Relaxed structures: F-43m ErAuSn(110) on Fd-3m Ge(110)

2 cells of ErAuSn(110) on 3 of Ge(110), with [001] along [1-1-2]; the film is strained by +4.7% and +4.7% in the plane and −4.0% along its normal. The learned potential PET-MAD placed the film on the substrate, for up to three pairs of terminations. DFT then relaxed up to 6 Å on each side of the interface, with the rest of the substrate held and the rest of the film rigid, and the same atoms of each slab alone.

The interface (20 Au, 20 Er, 66 Ge, 6 H and 20 Sn atoms), relaxed in r2SCAN+rVV10:
132
Lattice="4.0008 5.658 0 -8.0016 5.658 0 0 0 57.6" pbc="T T F"
H 0.011 1.942 6.777
H -6 5.136 6.774
H -1.999 5.136 6.774
H 2.002 5.136 6.774
H -3.99 7.6 6.777
H 0.011 7.6 6.777
Ge -3.997 2.852 8.019
Ge 0.004 2.852 8.019
Ge -1.997 4.229 8.019
Ge 2.004 4.229 8.019
Ge -3.997 8.509 8.019
Ge -1.997 9.887 8.019
Ge 0.004 1.418 9.99
Ge -5.998 5.659 9.991
Ge -1.997 5.659 9.991
Ge 2.004 5.659 9.991
Ge -3.997 7.076 9.99
Ge 0.004 7.076 9.99
Ge -3.999 2.829 11.993
Ge 0.002 2.829 11.993
Ge -5.999 4.246 11.993
Ge -1.998 4.246 11.993
Ge 2.003 4.246 11.993
Ge -3.999 8.487 11.993
Ge 0 1.415 13.994
Ge -6.001 5.658 13.994
Ge -2 5.658 13.994
Ge 2 5.658 13.994
Ge -4.001 7.072 13.994
Ge 0 7.072 13.994
Ge -4.001 2.829 15.994
Ge 0 2.829 15.994
Ge -6.001 4.244 15.994
Ge -2 4.244 15.994
Ge 2 4.244 15.994
Ge -4.001 8.487 15.994
Ge 0 1.415 17.994
Ge -6.001 5.658 17.994
Ge -2 5.658 17.994
Ge 2 5.658 17.994
Ge -4.001 7.072 17.994
Ge 0 7.072 17.994
Ge -4.001 2.829 19.995
Ge 0 2.829 19.995
Ge -6.001 4.244 19.995
Ge -2 4.244 19.995
Ge 2 4.244 19.995
Ge -4.001 8.487 19.995
Ge 0 1.415 21.995
Ge -6.001 5.658 21.995
Ge -2 5.658 21.995
Ge 2 5.658 21.995
Ge -4.001 7.072 21.995
Ge 0 7.072 21.995
Ge -2.013 9.868 23.94
Ge -4.003 2.841 23.986
Ge -0.003 2.821 24.014
Ge -1.986 4.239 23.997
Ge 1.999 4.242 24.011
Ge -4.004 8.454 24.011
Ge -6.046 5.64 25.87
Ge -0.005 1.428 26.027
Ge -1.946 5.635 26.02
Ge 1.969 5.708 25.99
Ge -4.012 6.961 25.976
Ge 0.006 7.135 26.015
Ge -4.062 8.527 27.828
Ge -6.055 4.34 27.913
Ge 1.937 4.262 27.977
Ge -0.113 8.554 28.039
Ge -1.791 4.232 28.065
Ge 0.092 2.521 28.26
Er -6.831 5.857 30.134
Au 2.325 5.405 30.247
Er -2.474 2.505 30.295
Sn -0.719 5.543 30.261
Au -1.46 8.207 30.49
Sn -4.296 8.339 30.476
Er 1.359 3.984 32.513
Sn -4.56 4.094 32.536
Sn -0.623 1.213 32.589
Au -1.561 4.039 32.558
Er -2.631 6.764 32.65
Au -5.618 6.867 32.569
Er -2.642 2.566 34.823
Er -6.643 5.395 34.823
Sn -0.58 5.477 34.823
Au 2.406 5.46 34.824
Sn -4.581 8.306 34.823
Au -1.595 8.289 34.824
Sn -0.58 1.233 37.069
Au -1.595 4.046 37.071
Er 1.359 3.98 37.069
Sn -4.581 4.062 37.069
Er -2.642 6.809 37.069
Au -5.596 6.875 37.071
Er -2.642 2.566 39.316
Er -6.643 5.395 39.316
Sn -0.58 5.477 39.316
Au 2.406 5.46 39.317
Sn -4.581 8.306 39.316
Au -1.595 8.289 39.317
Sn -0.58 1.233 41.562
Au -1.595 4.046 41.564
Er 1.359 3.98 41.562
Sn -4.581 4.062 41.562
Er -2.642 6.809 41.562
Au -5.596 6.875 41.564
Er -2.642 2.566 43.809
Er -6.643 5.395 43.809
Sn -0.58 5.477 43.809
Au 2.406 5.46 43.811
Sn -4.581 8.306 43.809
Au -1.595 8.289 43.811
Sn -0.58 1.233 46.056
Au -1.595 4.046 46.057
Er 1.359 3.98 46.056
Sn -4.581 4.062 46.056
Er -2.642 6.809 46.056
Au -5.596 6.875 46.057
Au 2.419 5.482 48.327
Au -1.581 8.311 48.327
Er -2.638 2.574 48.359
Er -6.638 5.403 48.359
Sn -0.572 5.495 48.361
Sn -4.572 8.324 48.361
Er 1.353 3.981 50.539
Er -2.648 6.809 50.539
Au -1.643 3.981 50.574
Au -5.644 6.81 50.574
Sn -0.55 1.284 50.712
Sn -4.551 4.113 50.712

The strained slab of F-43m ErAuSn(110) alone (20 Au, 20 Er and 20 Sn atoms), relaxed in r2SCAN+rVV10:
60
Lattice="4.0008 5.658 0 -8.0016 5.658 0 0 0 33.6" pbc="T T F"
Sn -0.588 5.429 6.551
Sn -4.588 8.26 6.554
Er -2.675 2.478 6.78
Er -6.678 5.304 6.782
Au 2.375 5.381 6.869
Au -1.623 8.208 6.869
Sn -0.57 1.212 8.938
Er 1.332 3.9 8.943
Sn -4.57 4.041 8.938
Au -1.609 3.985 8.937
Er -2.669 6.729 8.943
Au -5.61 6.813 8.937
Er -2.648 2.518 11.187
Er -6.649 5.347 11.187
Sn -0.586 5.429 11.187
Au 2.4 5.413 11.189
Au -1.601 8.242 11.189
Sn -4.587 8.258 11.187
Sn -0.586 1.186 13.434
Er 1.353 3.933 13.434
Sn -4.587 4.015 13.434
Au -1.601 3.999 13.435
Au -5.602 6.828 13.435
Er -2.648 6.762 13.434
Er -2.648 2.518 15.68
Er -6.649 5.347 15.68
Sn -0.586 5.429 15.68
Au 2.4 5.413 15.682
Au -1.601 8.242 15.682
Sn -4.587 8.258 15.68
Sn -0.586 1.186 17.927
Er 1.353 3.933 17.927
Sn -4.587 4.015 17.927
Au -1.601 3.999 17.928
Au -5.602 6.828 17.928
Er -2.648 6.762 17.927
Er -2.648 2.518 20.174
Er -6.649 5.347 20.174
Sn -0.586 5.429 20.174
Au 2.4 5.413 20.175
Au -1.601 8.242 20.175
Sn -4.587 8.258 20.174
Sn -0.586 1.186 22.42
Er 1.353 3.933 22.42
Sn -4.587 4.015 22.42
Au -1.601 3.999 22.422
Au -5.602 6.828 22.422
Er -2.648 6.762 22.42
Er -2.643 2.527 24.724
Er -6.644 5.356 24.724
Sn -0.577 5.448 24.726
Au 2.414 5.435 24.691
Sn -4.578 8.277 24.726
Au -1.587 8.264 24.691
Au -1.648 3.934 26.938
Er 1.347 3.933 26.903
Au -5.649 6.763 26.938
Er -2.654 6.762 26.903
Sn -0.556 1.237 27.077
Sn -4.557 4.066 27.077
